Relaxed structures from a DFT study of one Hf atom on free-standing pristine monolayer 1T-HfS2

They can include metastable forms and reference structures, such as a clean host or a free molecule. Learned potentials proposed many of the starting structures, and made any amorphous part.

A slab (Hf17S32), relaxed in r2SCAN+rVV10:
49
Lattice="14.5334 0 0 -7.2667 12.5863 0 0 0 17" pbc="T T F"
S 0.914 2.631 6.57
S 4.562 2.619 6.576
S 8.163 2.629 6.586
S 11.802 2.627 6.592
S -0.908 5.766 6.619
S 2.722 5.771 6.597
S 6.371 5.753 6.576
S 9.991 5.767 6.615
S -2.728 8.917 6.614
S 0.911 8.917 6.619
S 4.537 8.906 6.571
S 8.194 8.915 6.58
S -4.532 12.046 6.58
S -0.907 12.063 6.615
S 2.717 12.064 6.592
S 6.369 12.056 6.581
Hf -0.904 1.614 7.953
Hf 2.757 1.576 7.981
Hf 9.926 1.611 7.99
Hf 4.535 4.724 8.037
Hf 6.372 7.836 7.981
Hf -0.916 7.871 8.045
Hf 9.965 7.886 8.035
Hf -2.755 11.026 8.035
Hf 4.509 10.989 7.954
Hf 8.155 11.024 8.037
Hf 6.339 1.57 8.055
Hf -2.735 4.741 8.052
Hf 0.924 4.72 8.052
Hf 8.167 4.738 8.055
Hf 2.733 7.853 8.053
Hf 0.885 11.011 8.053
S 4.533 0.53 9.489
S 8.182 0.532 9.482
S 1.003 0.616 9.541
S 11.754 0.556 9.539
S -0.907 3.637 9.476
S 2.735 3.674 9.47
S 6.355 3.673 9.48
S 9.989 3.661 9.482
S -2.731 6.82 9.485
S 0.909 6.817 9.485
S 4.545 6.807 9.47
S 8.165 6.822 9.489
S 6.327 9.836 9.541
S -4.569 9.98 9.502
S -0.913 9.968 9.485
S 2.755 9.98 9.476
Hf 6.4 12.038 10.429

A slab (Hf17S32), relaxed in r2SCAN+rVV10:
49
Lattice="14.5334 0 0 -7.2667 12.5863 0 0 0 17" pbc="T T F"
S 8.173 8.853 6.497
S -4.489 12.095 6.497
S 6.302 12.094 6.498
S 0.907 2.615 6.59
S 4.589 2.633 6.568
S 8.173 2.623 6.632
S 11.757 2.633 6.568
S 6.373 5.721 6.568
S 9.973 5.722 6.568
S -0.92 5.764 6.579
S 2.732 5.764 6.579
S -2.735 8.921 6.59
S 0.906 8.927 6.578
S 4.548 8.921 6.589
S -0.877 12.101 6.568
S 2.689 12.101 6.568
Hf -6.36 11.014 7.739
Hf 2.801 1.616 7.941
Hf 13.545 1.616 7.941
Hf 6.359 7.779 7.94
Hf 9.987 7.779 7.941
Hf -2.652 11.061 7.941
Hf 4.464 11.061 7.939
Hf -2.715 4.728 8.048
Hf 0.906 4.725 8.016
Hf 4.527 4.728 8.047
Hf -0.907 7.866 8.015
Hf 2.72 7.866 8.015
Hf 0.906 10.999 8.047
Hf 6.379 1.587 8.087
Hf 9.967 1.587 8.088
Hf 8.173 4.695 8.087
S 4.51 0.508 9.455
S 8.173 0.515 9.517
S 11.836 0.508 9.455
S 0.906 0.591 9.495
S -0.907 3.655 9.458
S 2.72 3.655 9.458
S 6.347 3.678 9.518
S 9.999 3.677 9.518
S -2.741 6.83 9.458
S 0.907 6.819 9.454
S 4.553 6.83 9.457
S 8.173 6.853 9.455
S -4.487 9.933 9.495
S 6.299 9.932 9.494
S -0.927 9.971 9.457
S 2.74 9.971 9.457
Hf 8.172 11.014 10.502

A slab (Hf17S32), relaxed in r2SCAN+rVV10:
49
Lattice="14.5334 0 0 -7.2667 12.5863 0 0 0 17" pbc="T T F"
S 0.815 2.633 6.498
S 4.558 2.634 6.497
S -4.581 11.978 6.497
S 8.17 2.64 6.568
S 11.735 2.64 6.569
S 2.686 5.74 6.591
S 9.953 5.749 6.632
S -0.997 5.759 6.569
S 6.37 5.759 6.568
S -2.78 8.847 6.568
S 8.152 8.846 6.568
S 0.86 8.889 6.579
S 4.512 8.89 6.58
S -0.954 12.045 6.589
S 6.327 12.046 6.591
S 2.686 12.052 6.579
Hf 2.687 1.553 7.739
Hf 6.394 1.599 7.94
Hf 13.51 1.6 7.941
Hf 0.79 4.741 7.941
Hf 4.582 4.741 7.94
Hf -2.767 10.905 7.94
Hf 8.139 10.903 7.94
Hf 9.951 1.539 8.048
Hf 2.686 7.849 8.017
Hf -0.935 7.854 8.048
Hf 6.307 7.853 8.048
Hf 0.873 10.991 8.015
Hf 4.5 10.991 8.016
Hf 8.158 4.712 8.088
Hf 11.746 4.713 8.088
Hf 9.953 7.82 8.089
S 0.812 0.472 9.496
S 4.557 0.473 9.492
S 8.119 0.51 9.457
S 11.786 0.51 9.458
S -0.919 3.634 9.456
S 6.29 3.633 9.455
S 9.953 3.64 9.518
S 2.686 3.716 9.495
S -2.755 6.803 9.518
S 0.872 6.78 9.458
S 4.5 6.779 9.458
S 8.127 6.803 9.518
S 2.686 9.944 9.455
S -4.58 9.978 9.455
S -0.961 9.955 9.457
S 6.333 9.955 9.458
Hf 2.685 1.553 10.503

A slab (Hf17S32, net moment 2 μB), relaxed in r2SCAN+rVV10:
49
Lattice="14.5334 0 0 -7.2667 12.5863 0 0 0 17" pbc="T T F"
S 4.541 2.623 6.735
S 8.172 2.624 6.736
S 6.357 5.768 6.735
S 0.89 2.676 6.82
S 11.823 2.675 6.819
S -0.91 5.771 6.847
S 2.698 5.784 6.804
S 10.014 5.785 6.805
S -2.727 8.916 6.848
S 0.905 8.916 6.847
S 4.487 8.905 6.82
S 8.226 8.905 6.821
S -4.508 12.022 6.821
S -0.91 12.034 6.805
S 2.686 12.022 6.82
S 6.357 12.064 7.514
Hf 2.761 1.596 8.216
Hf 6.356 1.586 8.191
Hf 9.952 1.596 8.216
Hf 4.55 4.715 8.19
Hf 8.162 4.714 8.191
Hf 6.357 7.823 8.217
Hf -0.91 7.868 8.246
Hf -0.911 1.83 8.321
Hf 0.941 4.751 8.281
Hf 11.771 4.752 8.28
Hf 2.714 7.822 8.28
Hf 9.998 7.822 8.281
Hf -6.141 10.886 8.324
Hf 4.319 10.887 8.321
Hf -2.684 11.029 8.281
Hf 0.862 11.029 8.281
S 6.356 3.672 9.631
S 4.581 0.554 9.677
S 8.132 0.554 9.677
S 2.768 3.693 9.676
S 9.945 3.693 9.676
S -2.718 6.823 9.728
S 0.898 6.824 9.728
S 4.544 6.768 9.676
S 8.168 6.769 9.677
S -0.91 9.955 9.728
S 1.107 0.643 9.797
S 11.605 0.642 9.796
S -0.911 3.762 9.819
S 6.355 9.734 9.797
S -4.466 9.92 9.82
S 2.646 9.92 9.819
Hf 6.357 12.064 10.265

A slab (Hf17S32), relaxed in r2SCAN+rVV10:
49
Lattice="14.5334 0 0 -7.2667 12.5863 0 0 0 17" pbc="T T F"
S 6.054 12.32 6.334
S 11.189 3.031 6.426
S 2.486 12.153 6.686
S 4.625 8.807 6.844
S -0.843 5.705 6.923
S 0.908 8.87 6.891
S 9.773 5.916 7.025
S 7.913 2.743 7.058
S 2.749 5.629 7.063
S 6.293 5.794 7.16
S -2.744 8.974 7.2
S -1.09 12.084 7.184
S 1.087 2.245 7.347
Hf 13.142 2.14 7.441
S 4.425 2.507 7.397
S 8.352 9.082 7.472
Hf 4.399 11.093 7.832
S -4.771 11.896 7.795
Hf 9.858 1.683 8.174
Hf 11.665 4.878 8.296
Hf 2.731 7.873 8.331
Hf 0.893 10.999 8.311
Hf -0.881 7.804 8.38
Hf 14.531 0.002 8.501
Hf 0.895 4.696 8.514
Hf 6.368 7.892 8.485
Hf 8.144 4.784 8.618
Hf 6.37 1.589 8.687
Hf 4.532 4.715 8.667
Hf -4.403 7.71 8.702
Hf -2.595 10.905 8.823
S 12.032 0.693 9.204
Hf 2.865 1.496 9.167
S -1.089 3.507 9.527
S 2.837 10.081 9.601
Hf -5.879 10.45 9.558
S 6.176 10.343 9.653
S 8.352 0.504 9.814
S 10.007 3.614 9.797
S 0.97 6.795 9.839
S 4.513 6.959 9.936
S -0.651 9.845 9.94
S -2.51 6.672 9.972
S 6.355 3.717 10.107
S 8.106 6.882 10.075
S 2.638 3.781 10.155
S 4.777 0.434 10.312
S -3.927 9.557 10.572
S 1.21 0.269 10.666
